Relaxed structures: Fm-3m PbS(110) on R-3m SrZrN2(10-14)

3 cells of PbS(110) on 3 of SrZrN2(10-14), with [1-1-2] along [20-2-1]; the film is strained by −1.8% and −2.8% in the plane and +2.1% along its normal. The learned potential PET-MAD placed the film on the substrate, for up to three pairs of terminations. DFT then relaxed up to 6 Å on each side of the interface, with the rest of the substrate held and the rest of the film rigid, and the same atoms of each slab alone.

The interface (60 N, 33 Pb, 33 S, 30 Sr and 30 Zr atoms), relaxed in r2SCAN+rVV10:
186
Lattice="0 7.0762 0 -10.1092 0 0 0 0 60.48" pbc="T T F"
Sr -8.425 6.736 6.987
Sr -5.055 6.736 6.987
Sr -1.685 6.736 6.987
N -6.747 1.75 7.208
N -3.377 1.75 7.208
N -0.007 1.75 7.208
Zr -8.423 3.191 7.417
Zr -5.053 3.191 7.417
Zr -1.683 3.191 7.417
N -6.745 4.767 7.426
N -3.376 4.767 7.426
N -0.006 4.767 7.426
N -8.426 3.311 9.497
N -5.057 3.311 9.497
N -1.687 3.311 9.497
Zr -6.74 4.92 9.619
Zr -3.371 4.92 9.619
Zr -0.001 4.92 9.619
Sr -10.108 1.275 9.658
Sr -6.738 1.275 9.658
Sr -3.368 1.275 9.658
N -8.426 6.377 9.782
N -5.056 6.377 9.782
N -1.687 6.377 9.782
N -6.74 4.934 11.913
N -3.37 4.934 11.913
N 0 4.934 11.913
Sr -8.424 2.919 12.074
Sr -5.055 2.919 12.074
Sr -1.685 2.919 12.074
Zr -8.424 6.458 12.074
Zr -5.055 6.458 12.074
Zr -1.685 6.458 12.074
N -6.74 0.905 12.235
N -3.37 0.905 12.235
N 0 0.905 12.235
N -8.424 6.538 14.35
N -5.055 6.538 14.35
N -1.685 6.538 14.35
Zr -6.74 0.986 14.511
Zr -3.37 0.986 14.511
Zr 0 0.986 14.511
Sr -6.74 4.524 14.511
Sr -3.37 4.524 14.511
Sr 0 4.524 14.511
N -8.424 2.51 14.673
N -5.055 2.51 14.673
N -1.685 2.51 14.673
N -6.74 1.067 16.787
N -3.37 1.067 16.787
N 0 1.067 16.787
Zr -8.424 2.591 16.949
Zr -5.055 2.591 16.949
Zr -1.685 2.591 16.949
Sr -8.424 6.129 16.949
Sr -5.055 6.129 16.949
Sr -1.685 6.129 16.949
N -6.74 4.115 17.11
N -3.37 4.115 17.11
N 0 4.115 17.11
N -8.424 2.671 19.225
N -5.055 2.671 19.225
N -1.685 2.671 19.225
Sr -6.74 0.657 19.386
Sr -3.37 0.657 19.386
Sr 0 0.657 19.386
Zr -6.74 4.195 19.386
Zr -3.37 4.195 19.386
Zr 0 4.195 19.386
N -8.424 5.719 19.548
N -5.055 5.719 19.548
N -1.685 5.719 19.548
N -6.74 4.276 21.662
N -3.37 4.276 21.662
N 0 4.276 21.662
Sr -8.424 2.262 21.824
Sr -5.055 2.262 21.824
Sr -1.685 2.262 21.824
Zr -8.424 5.8 21.824
Zr -5.055 5.8 21.824
Zr -1.685 5.8 21.824
N -6.74 0.248 21.985
N -3.37 0.248 21.985
N 0 0.248 21.985
N -8.424 5.881 24.1
N -5.055 5.881 24.1
N -1.685 5.881 24.1
Zr -6.74 0.329 24.261
Zr -3.37 0.329 24.261
Zr 0 0.329 24.261
Sr -6.74 3.867 24.261
Sr -3.37 3.867 24.261
Sr 0 3.867 24.261
N -8.424 1.853 24.423
N -5.055 1.853 24.423
N -1.685 1.853 24.423
N -10.091 0.407 26.531
N -6.754 0.419 26.526
N -3.376 0.419 26.574
Zr -8.405 1.828 26.671
Zr -5.05 1.881 26.712
Zr -1.711 1.897 26.739
Sr -8.415 5.517 26.686
Sr -5.059 5.527 26.7
N -6.741 3.458 26.839
N -0.005 3.498 26.845
Sr -1.701 5.536 26.764
N -3.385 3.471 26.88
N -8.423 2.035 28.918
N -5.09 2.029 28.91
N -1.624 2.017 28.85
Zr -10.045 3.499 28.893
Zr -6.752 3.562 28.908
Zr -3.495 3.573 29.035
N -8.446 4.992 29.107
N -5.035 5.016 29.1
Sr -10.076 0.086 29.393
Sr -3.368 0.189 29.396
N -1.715 5.05 29.423
Sr -6.776 7.022 29.537
Pb -1.531 4.956 31.717
S -3.262 2.836 31.925
S -9.897 0.54 32.244
Pb -8.324 2.894 32.185
S -6.612 5.28 32.261
Pb -4.948 0.47 32.427
S -6.586 1.707 34.118
Pb -1.535 1.692 34.093
Pb -4.855 4.054 34.07
S -3.248 6.443 34.135
S -9.847 3.948 34.239
Pb -8.317 6.346 34.207
S -10.009 0.516 36.407
Pb -8.288 2.86 36.419
S -3.202 2.861 36.432
S -6.543 5.201 36.413
Pb -1.523 5.185 36.4
Pb -4.874 0.478 36.463
S -6.578 1.663 38.487
Pb -1.523 1.663 38.487
S -9.947 4.022 38.487
Pb -4.893 4.022 38.487
Pb -8.262 6.381 38.487
S -3.208 6.381 38.487
S -9.947 0.484 40.633
Pb -4.893 0.484 40.633
Pb -8.262 2.843 40.633
S -3.208 2.843 40.633
S -6.578 5.202 40.633
Pb -1.523 5.202 40.633
S -6.578 1.663 42.779
Pb -1.523 1.663 42.779
S -9.947 4.022 42.779
Pb -4.893 4.022 42.779
Pb -8.262 6.381 42.779
S -3.208 6.381 42.779
S -9.947 0.484 44.924
Pb -4.893 0.484 44.924
Pb -8.262 2.843 44.924
S -3.208 2.843 44.924
S -6.578 5.202 44.924
Pb -1.523 5.202 44.924
S -6.578 1.663 47.07
Pb -1.523 1.663 47.07
S -9.947 4.022 47.07
Pb -4.893 4.022 47.07
Pb -8.262 6.381 47.07
S -3.208 6.381 47.07
S -9.948 0.486 49.093
Pb -4.895 0.484 49.124
Pb -8.265 2.842 49.124
S -3.209 2.845 49.093
S -6.578 5.204 49.093
Pb -1.525 5.201 49.124
Pb -1.525 1.67 51.469
Pb -4.895 4.028 51.469
Pb -8.264 6.387 51.469
S -6.579 1.652 51.561
S -9.948 4.011 51.561
S -3.209 6.37 51.561
S -9.993 0.43 53.344
S -3.253 2.789 53.344
S -6.623 5.148 53.344
Pb -4.822 0.571 53.435
Pb -8.192 2.929 53.435
Pb -1.452 5.288 53.435

The strained slab of Fm-3m PbS(110) alone (33 Pb and 33 S atoms), relaxed in r2SCAN+rVV10:
66
Lattice="0 7.0762 0 -10.1092 0 0 0 0 34.56" pbc="T T F"
Pb -4.841 0.542 6.622
Pb -8.209 2.899 6.625
Pb -1.469 5.256 6.625
S -10.015 0.392 6.71
S -3.275 2.752 6.714
S -6.643 5.115 6.714
S -6.595 1.619 8.498
S -9.97 3.974 8.501
S -3.231 6.338 8.5
Pb -1.543 1.634 8.593
Pb -4.912 4 8.591
Pb -8.28 6.355 8.592
Pb -4.917 0.449 10.935
Pb -8.283 2.806 10.934
Pb -1.548 5.165 10.933
S -9.957 0.461 10.963
S -3.221 2.82 10.963
S -6.587 5.179 10.963
S -6.594 1.632 12.99
Pb -1.54 1.632 12.99
S -9.964 3.99 12.99
Pb -4.909 3.99 12.99
Pb -8.279 6.349 12.99
S -3.224 6.349 12.99
S -9.964 0.452 15.136
Pb -4.909 0.452 15.136
Pb -8.279 2.811 15.136
S -3.224 2.811 15.136
S -6.594 5.17 15.136
Pb -1.54 5.17 15.136
S -6.594 1.632 17.282
Pb -1.54 1.632 17.282
S -9.964 3.99 17.282
Pb -4.909 3.99 17.282
Pb -8.279 6.349 17.282
S -3.224 6.349 17.282
S -9.964 0.452 19.427
Pb -4.909 0.452 19.427
Pb -8.279 2.811 19.427
S -3.224 2.811 19.427
S -6.594 5.17 19.427
Pb -1.54 5.17 19.427
S -6.594 1.632 21.573
Pb -1.54 1.632 21.573
S -9.964 3.99 21.573
Pb -4.909 3.99 21.573
Pb -8.279 6.349 21.573
S -3.224 6.349 21.573
S -9.965 0.454 23.596
Pb -4.912 0.452 23.627
Pb -8.281 2.811 23.627
S -3.225 2.813 23.596
S -6.595 5.172 23.596
Pb -1.542 5.169 23.627
Pb -1.542 1.638 25.972
Pb -4.911 3.997 25.972
Pb -8.281 6.355 25.972
S -6.595 1.62 26.064
S -9.965 3.979 26.064
S -3.225 6.338 26.064
S -10.009 0.399 27.847
S -3.27 2.757 27.847
S -6.64 5.116 27.847
Pb -4.839 0.539 27.938
Pb -8.208 2.898 27.938
Pb -1.469 5.256 27.938
